Relaxed structures: P63/mmc Ti2AlC(0001) on Pnma Sb2Se3(101)

17 cells of Ti2AlC(0001) on 2 of Sb2Se3(101), with [5-4-10] along [010]; the film is strained by +0.3% and −3.0% in the plane and +0.8% along its normal. The learned potential PET-MAD placed the film on the substrate, for up to three pairs of terminations. DFT then relaxed up to 6 Å on each side of the interface, with the rest of the substrate held and the rest of the film rigid, and the same atoms of each slab alone.

The interface (34 Al, 34 C, 48 Sb, 72 Se and 68 Ti atoms), relaxed in r2SCAN+rVV10:
256
Lattice="7.983 0 0 0 16.7098 0 0 0 51.84" pbc="T T F"
Se 2.996 14.915 6.693
Se 6.988 14.915 6.693
Se 0.999 11.791 7.951
Se 4.99 11.791 7.951
Se 0.988 8.284 8.389
Se 4.98 8.284 8.389
Sb 1.002 14.415 8.35
Sb 4.993 14.415 8.35
Sb 2.983 6.592 8.85
Sb 6.975 6.592 8.85
Se 0.995 4.117 9.814
Se 4.986 4.117 9.814
Sb 2.994 11.035 9.778
Sb 6.986 11.035 9.778
Sb 2.987 1.997 10.428
Sb 6.978 1.997 10.428
Se 2.996 13.41 10.788
Se 6.988 13.41 10.788
Se 0.995 0.184 11.153
Se 4.987 0.184 11.153
Se 2.987 6.963 11.447
Se 6.979 6.963 11.447
Se 1.001 10.396 11.962
Se 4.993 10.396 11.962
Sb 0.987 5.099 12.193
Sb 4.979 5.099 12.193
Se 2.994 2.97 12.823
Se 6.985 2.97 12.823
Sb 0.998 12.845 12.839
Sb 4.989 12.845 12.839
Sb 0.998 0.626 13.803
Sb 4.989 0.626 13.803
Se 2.994 15.548 13.966
Se 6.985 15.548 13.966
Sb 2.994 9.497 14.304
Sb 6.985 9.497 14.304
Se 2.994 12.143 14.681
Se 6.985 12.143 14.681
Se 2.994 6.311 14.876
Se 6.985 6.311 14.876
Se 0.998 9.389 16.097
Se 4.989 9.389 16.097
Se 0.998 3.556 16.291
Se 4.989 3.556 16.291
Sb 0.998 6.202 16.668
Sb 4.989 6.202 16.668
Se 0.998 0.151 17.006
Se 4.989 0.151 17.006
Sb 2.994 15.073 17.169
Sb 6.985 15.073 17.169
Sb 2.994 2.855 18.133
Sb 6.985 2.855 18.133
Se 0.998 12.729 18.149
Se 4.989 12.729 18.149
Sb 2.994 10.597 18.765
Sb 6.985 10.597 18.765
Se 2.994 5.293 19.041
Se 6.985 5.293 19.041
Se 0.998 8.777 19.521
Se 4.989 8.777 19.521
Se 2.994 15.53 19.802
Se 6.985 15.53 19.802
Se 0.998 2.304 20.283
Se 4.989 2.304 20.283
Sb 0.998 13.71 20.559
Sb 4.989 13.71 20.559
Sb 0.998 4.742 21.19
Sb 4.989 4.742 21.19
Se 2.994 11.578 21.174
Se 6.985 11.578 21.174
Sb 0.998 9.234 22.154
Sb 4.989 9.234 22.154
Se 2.994 7.446 22.317
Se 6.985 7.446 22.317
Sb 2.994 1.395 22.655
Sb 6.985 1.395 22.655
Se 2.994 4.041 23.032
Se 6.985 4.041 23.032
Se 2.994 14.918 23.227
Se 6.985 14.918 23.227
Se 0.998 1.286 24.448
Se 4.989 1.286 24.448
Se 0.998 12.164 24.642
Se 4.989 12.164 24.642
Sb 0.998 14.809 25.019
Sb 4.989 14.809 25.019
Se 0.998 8.759 25.357
Se 4.989 8.759 25.357
Sb 2.994 6.971 25.52
Sb 6.985 6.971 25.52
Se 0.994 4.757 26.329
Se 4.99 4.779 26.271
Sb 2.994 11.462 26.484
Sb 6.985 11.462 26.484
Sb 6.939 2.02 27.319
Sb 2.979 2.19 27.407
Se 7.026 13.994 27.536
Se 2.965 14.001 27.556
Se 0.981 0.504 28.126
Se 2.985 7.591 28.12
Se 6.99 7.601 28.094
Se 4.951 0.523 28.242
Se 1.018 10.85 28.499
Se 5.013 10.95 28.584
Sb 1.025 5.74 28.689
Sb 4.945 5.704 28.655
Sb 4.999 13.371 29.289
Se 6.976 3.627 29.41
Sb 1.042 13.193 29.402
Se 3.055 3.681 29.532
Sb 2.668 9.266 31.443
Sb 1.748 1.694 31.516
Sb 5.691 8.876 31.534
Sb 6.728 2.043 31.555
Se 3.112 12.219 31.725
Se 1.888 6.394 31.826
Se 7.003 14.732 31.843
Se 3.468 15.496 31.846
Se 5.527 5.566 31.886
Se 7.771 11.375 31.859
Ti 3.718 6.183 33.718
Ti 1.764 11.047 33.697
Ti 2.348 13.999 33.677
Ti 5.127 15.016 33.732
Ti 2.745 0.257 33.771
Ti 5.559 1.238 33.822
Ti 3.199 3.137 33.771
Ti 6.053 4.129 33.797
Ti 0.891 5.153 33.758
Ti 6.448 7.136 33.793
Ti 1.356 8.097 33.77
Ti 6.954 10.044 33.802
Ti 4.638 11.979 33.754
Ti 7.439 13.022 33.763
Ti 7.903 16.022 33.76
Ti 0.408 2.206 33.854
Ti 4.194 9.082 33.862
C 1.186 12.693 34.85
C 4.016 13.66 34.842
C 4.922 2.85 34.925
C 7.758 3.846 34.936
C 2.6 4.823 34.854
C 0.233 6.772 34.883
C 3.045 7.772 34.927
C 0.715 9.739 34.903
C 3.527 10.736 34.901
C 6.36 11.701 34.923
C 1.661 15.634 34.857
C 4.467 16.605 34.927
C 7.269 0.906 34.963
C 2.132 1.889 34.986
C 5.41 5.807 34.981
C 5.882 8.745 35.019
C 6.84 14.679 34.962
Ti 2.899 12.367 36.047
Ti 0.579 14.32 36.05
Ti 1.029 0.547 36.096
Ti 3.843 1.535 36.109
Ti 6.655 2.535 36.122
Ti 1.499 3.531 36.102
Ti 4.292 4.489 36.067
Ti 7.131 5.479 36.086
Ti 1.966 6.449 36.068
Ti 4.762 7.43 36.12
Ti 7.618 8.412 36.091
Ti 2.427 9.425 36.086
Ti 5.258 10.405 36.114
Ti 0.098 11.379 36.074
Ti 5.713 13.35 36.063
Ti 3.372 15.285 36.06
Ti 6.185 16.288 36.098
Al 2.734 0.21 38.361
Al 5.551 1.193 38.361
Al 0.386 2.176 38.361
Al 3.203 3.159 38.361
Al 6.021 4.142 38.361
Al 0.856 5.125 38.361
Al 3.673 6.108 38.361
Al 6.49 7.091 38.361
Al 1.325 8.074 38.361
Al 4.143 9.057 38.361
Al 6.96 10.04 38.361
Al 1.795 11.023 38.361
Al 4.612 12.005 38.361
Al 7.43 12.989 38.361
Al 2.264 13.971 38.361
Al 5.082 14.954 38.361
Al 7.899 15.937 38.361
Ti 1.021 0.548 40.621
Ti 3.839 1.531 40.621
Ti 6.657 2.514 40.621
Ti 1.491 3.497 40.621
Ti 4.309 4.48 40.621
Ti 7.126 5.463 40.621
Ti 1.961 6.446 40.621
Ti 4.778 7.429 40.621
Ti 7.596 8.412 40.621
Ti 2.43 9.395 40.621
Ti 5.248 10.377 40.621
Ti 0.082 11.36 40.621
Ti 2.9 12.343 40.621
Ti 5.717 13.326 40.621
Ti 0.552 14.309 40.621
Ti 3.369 15.292 40.621
Ti 6.187 16.275 40.621
C 7.286 0.881 41.779
C 2.12 1.864 41.779
C 4.938 2.847 41.779
C 7.755 3.83 41.779
C 2.59 4.813 41.779
C 5.408 5.795 41.779
C 0.242 6.779 41.779
C 3.06 7.761 41.779
C 5.877 8.744 41.779
C 0.712 9.727 41.779
C 3.529 10.71 41.779
C 6.347 11.693 41.779
C 1.181 12.676 41.779
C 3.999 13.659 41.779
C 6.816 14.642 41.779
C 1.651 15.625 41.779
C 4.468 16.608 41.779
Ti 2.75 0.229 42.949
Ti 5.567 1.212 42.949
Ti 0.402 2.195 42.949
Ti 3.219 3.178 42.949
Ti 6.037 4.16 42.949
Ti 0.871 5.143 42.949
Ti 3.689 6.126 42.949
Ti 6.506 7.109 42.949
Ti 1.341 8.092 42.949
Ti 4.158 9.075 42.949
Ti 6.976 10.058 42.949
Ti 1.81 11.041 42.949
Ti 4.628 12.024 42.949
Ti 7.445 13.007 42.949
Ti 2.28 13.99 42.949
Ti 5.098 14.973 42.949
Ti 7.915 15.956 42.949
Al 1.048 0.57 45.196
Al 3.866 1.553 45.196
Al 6.683 2.536 45.196
Al 1.518 3.518 45.196
Al 4.335 4.501 45.196
Al 7.153 5.484 45.196
Al 1.988 6.467 45.196
Al 4.805 7.45 45.196
Al 7.623 8.433 45.196
Al 2.457 9.416 45.196
Al 5.275 10.399 45.196
Al 0.109 11.382 45.196
Al 2.927 12.365 45.196
Al 5.744 13.348 45.196
Al 0.579 14.331 45.196
Al 3.396 15.314 45.196
Al 6.214 16.297 45.196

The strained slab of P63/mmc Ti2AlC(0001) alone (34 Al, 34 C and 68 Ti atoms), relaxed in r2SCAN+rVV10:
136
Lattice="7.983 0 0 0 16.7098 0 0 0 25.6" pbc="T T F"
Ti 2.772 0.283 7.083
Ti 5.589 1.266 7.083
Ti 0.424 2.249 7.083
Ti 3.241 3.232 7.083
Ti 6.059 4.215 7.083
Ti 0.893 5.198 7.083
Ti 3.711 6.181 7.083
Ti 6.528 7.163 7.083
Ti 1.363 8.147 7.083
Ti 4.18 9.129 7.083
Ti 6.998 10.113 7.083
Ti 1.832 11.095 7.083
Ti 4.65 12.078 7.083
Ti 7.468 13.061 7.083
Ti 2.302 14.044 7.083
Ti 5.119 15.027 7.083
Ti 7.937 16.01 7.083
C 7.308 0.934 8.222
C 2.142 1.917 8.222
C 4.96 2.9 8.222
C 7.777 3.883 8.222
C 2.612 4.866 8.222
C 5.429 5.849 8.222
C 0.264 6.832 8.222
C 3.081 7.815 8.222
C 5.899 8.797 8.222
C 0.733 9.78 8.222
C 3.551 10.763 8.222
C 6.368 11.746 8.222
C 1.203 12.729 8.222
C 4.02 13.712 8.222
C 6.838 14.695 8.222
C 1.673 15.678 8.222
C 4.49 16.661 8.222
Ti 1.043 0.603 9.401
Ti 3.861 1.586 9.401
Ti 6.678 2.569 9.401
Ti 1.513 3.552 9.401
Ti 4.33 4.535 9.401
Ti 7.148 5.518 9.401
Ti 1.982 6.501 9.401
Ti 4.8 7.484 9.401
Ti 7.617 8.467 9.401
Ti 2.452 9.45 9.401
Ti 5.269 10.432 9.401
Ti 0.104 11.415 9.401
Ti 2.922 12.398 9.401
Ti 5.739 13.381 9.401
Ti 0.574 14.364 9.401
Ti 3.391 15.347 9.401
Ti 6.209 16.33 9.401
Al 2.753 0.253 11.681
Al 5.57 1.236 11.681
Al 0.405 2.219 11.681
Al 3.222 3.201 11.681
Al 6.04 4.184 11.681
Al 0.874 5.167 11.681
Al 3.692 6.15 11.681
Al 6.509 7.133 11.681
Al 1.344 8.116 11.681
Al 4.162 9.099 11.681
Al 6.979 10.082 11.681
Al 1.813 11.065 11.681
Al 4.631 12.048 11.681
Al 7.449 13.031 11.681
Al 2.283 14.014 11.681
Al 5.101 14.997 11.681
Al 7.918 15.98 11.681
Ti 1.04 0.59 13.941
Ti 3.858 1.573 13.941
Ti 6.675 2.556 13.941
Ti 1.51 3.539 13.941
Ti 4.327 4.522 13.941
Ti 7.145 5.505 13.941
Ti 1.98 6.488 13.941
Ti 4.797 7.471 13.941
Ti 7.614 8.454 13.941
Ti 2.449 9.437 13.941
Ti 5.267 10.42 13.941
Ti 0.101 11.403 13.941
Ti 2.919 12.386 13.941
Ti 5.736 13.368 13.941
Ti 0.571 14.351 13.941
Ti 3.388 15.334 13.941
Ti 6.206 16.317 13.941
C 7.305 0.923 15.099
C 2.139 1.906 15.099
C 4.957 2.889 15.099
C 7.774 3.872 15.099
C 2.609 4.855 15.099
C 5.426 5.838 15.099
C 0.261 6.821 15.099
C 3.079 7.804 15.099
C 5.896 8.787 15.099
C 0.731 9.77 15.099
C 3.548 10.752 15.099
C 6.366 11.735 15.099
C 1.2 12.718 15.099
C 4.018 13.701 15.099
C 6.835 14.684 15.099
C 1.67 15.667 15.099
C 4.487 16.65 15.099
Ti 2.768 0.271 16.269
Ti 5.586 1.254 16.269
Ti 0.42 2.237 16.269
Ti 3.238 3.22 16.269
Ti 6.056 4.203 16.269
Ti 0.89 5.186 16.269
Ti 3.708 6.169 16.269
Ti 6.525 7.152 16.269
Ti 1.36 8.134 16.269
Ti 4.177 9.117 16.269
Ti 6.995 10.1 16.269
Ti 1.829 11.083 16.269
Ti 4.647 12.066 16.269
Ti 7.464 13.049 16.269
Ti 2.299 14.032 16.269
Ti 5.116 15.015 16.269
Ti 7.934 15.998 16.269
Al 1.067 0.612 18.516
Al 3.885 1.595 18.516
Al 6.702 2.578 18.516
Al 1.537 3.561 18.516
Al 4.354 4.544 18.516
Al 7.172 5.527 18.516
Al 2.006 6.51 18.516
Al 4.824 7.492 18.516
Al 7.641 8.475 18.516
Al 2.476 9.458 18.516
Al 5.294 10.441 18.516
Al 0.128 11.424 18.516
Al 2.946 12.407 18.516
Al 5.763 13.39 18.516
Al 0.598 14.373 18.516
Al 3.415 15.356 18.516
Al 6.233 16.339 18.516
